Relaxed crystal structures

BaMoO3 (P4/mmm), relaxed in r2SCAN+U:
{"group": "P4/mmm", "cell": {"a": 4.133, "c": 3.968}, "sites": [["Ba", "1a", 0, 0, 0], ["Mo", "1d", 0.5, 0.5, 0.5], ["O", "1c", 0.5, 0.5, 0], ["O", "2e", 0, 0.5, 0.5]]}

AlMoO3 (R32), relaxed in r2SCAN+U:
{"group": "R32", "cell": {"a": 5.129, "c": 13.339}, "sites": [["Mo", "6c", 0, 0, 0.0986], ["Al", "6c", 0, 0, 0.3987], ["O", "9d", 0.3431, 0, 0], ["O", "9e", 0.7215, 0, 0.5]]}

AlMoO3 (R32), relaxed in r2SCAN+U:
{"group": "R32", "cell": {"a": 5.123, "c": 13.64}, "sites": [["Mo", "6c", 0, 0, 0.1032], ["Al", "6c", 0, 0, 0.3983], ["O", "9d", 0.3356, 0, 0], ["O", "9e", 0.7244, 0, 0.5]]}

Li3AlMo2O6 (C2/m), relaxed in r2SCAN+U:
{"group": "C2/m", "cell": {"a": 5.166, "b": 9.124, "c": 5.127, "beta": 108.62}, "sites": [["Mo", "4g", 0, 0.1693, 0], ["Al", "2b", 0, 0.5, 0], ["Li", "2c", 0, 0, 0.5], ["Li", "4h", 0, 0.6466, 0.5], ["O", "4i", 0.2639, 0, 0.2244], ["O", "8j", 0.2227, 0.3498, 0.2297]]}
